Relaxed structures: Fm-3m TiC(100) on P63mc CdSe(10-10)

10 cells of TiC(100) on 3 of CdSe(10-10), with [001] along [1-210]; the film is strained by +0.1% and −2.2% in the plane and +0.7% along its normal. The learned potential PET-MAD placed the film on the substrate, for up to three pairs of terminations. DFT then relaxed up to 6 Å on each side of the interface, with the rest of the substrate held and the rest of the film rigid, and the same atoms of each slab alone.

The interface (60 C, 36 Cd, 36 Se and 60 Ti atoms), relaxed in r2SCAN+rVV10:
192
Lattice="4.3285 0 0 0 21.146 0 0 0 48" pbc="T T F"
Se 2.163 4.154 7.269
Se 2.163 11.203 7.269
Se 2.163 18.252 7.269
Cd 2.167 6.535 8.106
Cd 2.167 13.584 8.106
Cd 2.167 20.633 8.106
Cd 0 3.524 8.618
Cd 0 10.572 8.618
Cd 0 17.621 8.618
Se 0.001 0.805 8.737
Se 0.001 7.853 8.737
Se 0.001 14.902 8.737
Se 4.328 4.354 11.171
Se 4.328 11.402 11.171
Se 4.328 18.451 11.171
Cd 0.001 7.003 11.257
Cd 0.001 14.052 11.257
Cd 0.001 21.1 11.257
Se 2.164 0.87 12.449
Cd 2.164 3.523 12.449
Se 2.164 7.919 12.449
Cd 2.164 10.571 12.449
Se 2.164 14.967 12.449
Cd 2.164 17.62 12.449
Cd 2.164 -0.002 14.948
Se 2.164 4.394 14.948
Cd 2.164 7.047 14.948
Se 2.164 11.443 14.948
Cd 2.164 14.096 14.948
Se 2.164 18.492 14.948
Se 0 0.87 16.198
Cd 0 3.523 16.198
Se 0 7.919 16.198
Cd 0 10.571 16.198
Se 0 14.967 16.198
Cd 0 17.62 16.198
Cd 0 -0.002 18.697
Se 0 4.394 18.697
Cd 0 7.047 18.697
Se 0 11.443 18.697
Cd 0 14.096 18.697
Se 0 18.492 18.697
Se 2.164 0.87 19.947
Cd 2.164 3.523 19.947
Se 2.164 7.919 19.947
Cd 2.164 10.571 19.947
Se 2.164 14.967 19.947
Cd 2.164 17.62 19.947
Cd 2.164 -0.002 22.445
Se 2.164 4.394 22.445
Cd 2.164 7.047 22.445
Se 2.164 11.443 22.445
Cd 2.164 14.096 22.445
Se 2.164 18.492 22.445
Se 0 8.054 23.445
Cd 0 3.407 23.582
Se 0 14.954 23.663
Cd 0 17.608 23.726
Se 0 0.79 23.84
Cd 0 10.709 23.767
Cd 0.01 6.84 25.711
Se 0.011 4.189 26.12
Cd 0.006 14.014 26.168
Se 0.01 18.64 26.209
Se 0.005 11.299 26.326
Cd 0.009 0.115 26.462
Se 2.174 7.501 27.002
Se 2.171 15.093 27.116
Cd 2.17 10.098 27.413
Cd 2.175 17.698 27.431
Cd 2.176 4.696 27.527
Se 2.175 1.235 27.808
C 2.18 0.831 29.76
C 2.18 5.073 29.772
C 0.015 7.212 29.847
Ti 2.18 7.223 29.846
C 2.18 9.37 29.762
C 2.18 17.767 29.76
C 0.016 19.883 29.838
C 0.016 2.97 29.881
C 0.017 11.451 29.907
C 2.181 13.515 29.926
C 0.015 15.647 29.862
Ti 2.18 15.611 29.858
Ti 0.016 17.759 29.94
Ti 2.18 19.852 29.948
Ti 0.016 0.85 29.953
Ti 2.18 2.98 29.97
Ti 0.016 5.082 29.957
Ti 0.016 9.349 29.958
Ti 2.181 11.467 30.029
Ti 0.016 13.533 29.991
C 0.016 0.853 32.008
C 2.18 2.97 32.028
C 0.016 5.091 32.011
Ti 0.016 7.208 32.034
C 2.18 7.205 32
C 0.016 9.317 32.022
C 2.18 15.666 32.033
C 0.016 17.769 32.007
C 2.18 19.885 32.003
Ti 2.18 0.855 32.091
Ti 0.016 2.974 32.067
Ti 2.18 5.104 32.076
Ti 2.18 9.315 32.084
Ti 0.016 11.432 32.102
C 2.181 11.424 32.075
C 0.017 13.552 32.061
Ti 2.18 13.561 32.089
Ti 0.016 15.66 32.056
Ti 2.18 17.75 32.069
Ti 0.016 19.879 32.057
Ti 0.016 0.855 34.225
C 2.18 0.855 34.185
C 0.016 2.971 34.21
Ti 2.18 2.974 34.224
Ti 0.016 5.09 34.222
C 2.18 5.087 34.188
C 0.016 7.2 34.205
Ti 2.18 7.202 34.215
Ti 0.016 9.308 34.23
C 2.18 9.31 34.198
C 0.016 11.429 34.221
Ti 2.181 11.431 34.232
C 2.18 13.55 34.221
Ti 0.016 13.551 34.232
C 0.016 15.665 34.213
Ti 2.181 15.662 34.222
Ti 0.016 17.775 34.224
C 2.18 17.779 34.191
C 0.016 19.888 34.202
Ti 2.18 19.884 34.221
C 0.017 0.857 36.391
Ti 2.18 0.858 36.382
Ti 0.016 2.973 36.382
C 2.181 2.971 36.391
C 0.017 5.086 36.391
Ti 2.18 5.088 36.382
Ti 0.016 7.202 36.382
C 2.181 7.201 36.391
C 0.017 9.315 36.391
Ti 2.18 9.317 36.382
Ti 0.016 11.431 36.382
C 2.181 11.43 36.391
C 0.017 13.544 36.391
Ti 2.18 13.546 36.382
Ti 0.016 15.661 36.382
C 2.181 15.659 36.391
C 0.017 17.774 36.391
Ti 2.18 17.775 36.382
Ti 0.016 19.89 36.382
C 2.181 19.888 36.391
Ti 0.016 0.858 38.537
Ti 2.18 2.972 38.537
Ti 0.016 5.087 38.537
Ti 2.18 7.202 38.537
Ti 0.016 9.316 38.537
Ti 2.18 11.431 38.537
Ti 0.016 13.545 38.537
Ti 2.18 15.66 38.537
Ti 0.016 17.775 38.537
Ti 2.18 19.889 38.537
C 2.179 0.857 38.556
C 0.015 2.972 38.556
C 2.179 5.086 38.556
C 0.015 7.201 38.556
C 2.179 9.316 38.556
C 0.015 11.43 38.556
C 2.179 13.545 38.556
C 0.015 15.659 38.556
C 2.179 17.774 38.556
C 0.015 19.889 38.556
Ti 2.181 0.857 40.638
Ti 0.016 2.971 40.638
Ti 2.181 5.086 40.638
Ti 0.016 7.201 40.638
Ti 2.181 9.315 40.638
Ti 0.016 11.43 40.638
Ti 2.181 13.544 40.638
Ti 0.016 15.659 40.638
Ti 2.181 17.774 40.638
Ti 0.016 19.888 40.638
C 0.016 0.858 40.743
C 2.18 2.972 40.743
C 0.016 5.087 40.743
C 2.18 7.202 40.743
C 0.016 9.316 40.743
C 2.18 11.431 40.743
C 0.016 13.545 40.743
C 2.18 15.66 40.743
C 0.016 17.774 40.743
C 2.18 19.889 40.743

The strained slab of Fm-3m TiC(100) alone (60 C and 60 Ti atoms), relaxed in r2SCAN+rVV10:
120
Lattice="4.3285 0 0 0 21.146 0 0 0 24" pbc="T T F"
C 2.184 0.845 6.546
C 0.02 2.959 6.546
C 2.184 5.074 6.546
C 0.02 7.188 6.546
C 2.184 9.303 6.546
C 0.02 11.418 6.546
C 2.184 13.532 6.546
C 0.02 15.647 6.546
C 2.184 17.762 6.546
C 0.02 19.876 6.546
Ti 0.02 0.844 6.649
Ti 2.184 2.959 6.649
Ti 0.02 5.074 6.649
Ti 2.184 7.188 6.649
Ti 0.019 9.303 6.649
Ti 2.184 11.418 6.649
Ti 0.02 13.532 6.649
Ti 2.184 15.647 6.649
Ti 0.02 17.761 6.649
Ti 2.184 19.876 6.649
C 0.02 0.845 8.735
C 2.184 2.959 8.735
C 0.02 5.074 8.735
C 2.184 7.188 8.735
C 0.02 9.303 8.735
C 2.184 11.418 8.735
C 0.02 13.532 8.735
C 2.184 15.647 8.735
C 0.02 17.761 8.735
C 2.184 19.876 8.735
Ti 2.184 0.845 8.768
Ti 0.02 2.959 8.767
Ti 2.184 5.074 8.767
Ti 0.02 7.188 8.767
Ti 2.184 9.303 8.767
Ti 0.02 11.418 8.767
Ti 2.184 13.532 8.768
Ti 0.02 15.647 8.767
Ti 2.184 17.761 8.767
Ti 0.02 19.876 8.768
Ti 0.02 0.844 10.922
C 2.184 0.844 10.906
C 0.02 2.959 10.906
Ti 2.184 2.959 10.922
Ti 0.02 5.073 10.922
C 2.184 5.074 10.906
C 0.019 7.188 10.906
Ti 2.184 7.188 10.922
Ti 0.02 9.303 10.922
C 2.184 9.303 10.906
C 0.019 11.417 10.906
Ti 2.184 11.417 10.922
Ti 0.02 13.532 10.922
C 2.184 13.532 10.906
C 0.02 15.647 10.906
Ti 2.184 15.646 10.922
Ti 0.02 17.761 10.922
C 2.184 17.761 10.906
C 0.02 19.876 10.906
Ti 2.184 19.876 10.922
C 0.02 0.843 13.093
Ti 2.184 0.845 13.084
Ti 0.019 2.959 13.084
C 2.185 2.958 13.093
C 0.02 5.073 13.093
Ti 2.184 5.074 13.084
Ti 0.019 7.189 13.084
C 2.185 7.187 13.093
C 0.02 9.302 13.093
Ti 2.184 9.303 13.084
Ti 0.019 11.418 13.084
C 2.185 11.416 13.093
C 0.02 13.531 13.093
Ti 2.184 13.532 13.084
Ti 0.019 15.647 13.084
C 2.185 15.646 13.093
C 0.02 17.76 13.093
Ti 2.184 17.762 13.084
Ti 0.019 19.876 13.084
C 2.185 19.875 13.093
Ti 0.019 0.844 15.238
Ti 2.184 2.959 15.238
Ti 0.019 5.074 15.238
Ti 2.184 7.188 15.238
Ti 0.019 9.303 15.238
Ti 2.184 11.417 15.238
Ti 0.019 13.532 15.238
Ti 2.184 15.647 15.238
Ti 0.019 17.761 15.238
Ti 2.184 19.876 15.238
C 2.183 0.844 15.257
C 0.019 2.958 15.257
C 2.183 5.073 15.257
C 0.019 7.188 15.257
C 2.183 9.302 15.257
C 0.019 11.417 15.257
C 2.183 13.531 15.257
C 0.019 15.646 15.257
C 2.183 17.761 15.257
C 0.019 19.875 15.257
Ti 2.184 0.843 17.34
Ti 0.02 2.958 17.34
Ti 2.184 5.073 17.34
Ti 0.02 7.187 17.34
Ti 2.184 9.302 17.34
Ti 0.02 11.416 17.34
Ti 2.184 13.531 17.34
Ti 0.02 15.646 17.34
Ti 2.184 17.76 17.34
Ti 0.02 19.875 17.34
C 0.02 0.844 17.444
C 2.184 2.959 17.444
C 0.02 5.074 17.444
C 2.184 7.188 17.444
C 0.02 9.303 17.444
C 2.184 11.417 17.444
C 0.02 13.532 17.444
C 2.184 15.646 17.444
C 0.02 17.761 17.444
C 2.184 19.876 17.444
